Trigonal Ca2Al2S2Se3 from first principles

Ca2Al2S2Se3 was built from Mg2Al2S2Se3 (P-3m1; itself a constructed crystal) by replacing Mg by Ca.

HSE06+D3: hybrid DFT (VASP), gave the structure
r2SCAN+D3(BJ): meta-GGA DFT (our DFT code), relaxed for itself
r2SCAN: meta-GGA DFT (GPAW), at the HSE06+D3 geometry

Computing times, on virtual CPUs of a shared AMD EPYC server
Method | k-points | One run
HSE06+D3 (VASP) | 4×4×1 | not given
r2SCAN+D3(BJ) (our DFT code) | 7×7×2 | 33 s on 1 CPU
r2SCAN (GPAW) | 7×7×2 | not given
MGGAC (VASP) | 7×7×2 | not given
HSEsol (our DFT code) | 4×4×1 | 34 s on 1 CPU
One run is the wall time to compute the 9-atom cell from scratch, at fixed geometry with those k-points, plus any analysis of its bands, orbitals and charges, which differs between methods. Semilocal runs correct the energies, forces and stresses of HSE06+D3 (VASP) for a coarse k-mesh, and a single run's time leaves them out.

The formation energy's elemental references include the S8 molecule. HSE06+D3 (VASP): In tests on layered crystals, this functional mostly had a layer's own lattice within 1%, but put the layers 2 to 3% too far apart. The HSE06+D3 k-mesh is coarse, which can put its gap about 0.05 eV off.

The crystal is trigonal (P-3m1). Its primitive cell in POSCAR format:
Ca2Al2S2Se3
1.0
3.9637 0 0
-1.9818 3.4326 0
0 0 16.4139
Ca Al S Se
2 2 2 3
Direct
0.3333 0.6667 0.1086
0.6667 0.3333 0.8914
0.3333 0.6667 0.6667
0.6667 0.3333 0.3333
0.3333 0.6667 0.7978
0.6667 0.3333 0.2022
0 0 0
0.3333 0.6667 0.3944
0.6667 0.3333 0.6056

Method | Band gap (eV) | Formation energy (eV/atom) | Volume per atom (Å³) | Harmonic-mean electron mass (m_e)
HSE06+D3 | 2.12 | n/a | 24.81 | n/a
r2SCAN+D3(BJ) | 1.78 | −1.679 | 24.49 | 0.237
r2SCAN | 1.76 | n/a | n/a | n/a

In HSE06+D3 the gap is direct; the valence edge is mainly Se p and S p; the conduction edge is mainly Al s and Se s. rVV10 in our DFT code disagrees on the band gap, giving 0.91 eV. All-electron LDA (VWN) in the program FLEUR disagrees on the band gap, giving 0.99 eV.

At 0 K, HSE06+D3 finds no imaginary vibration at the zone centre.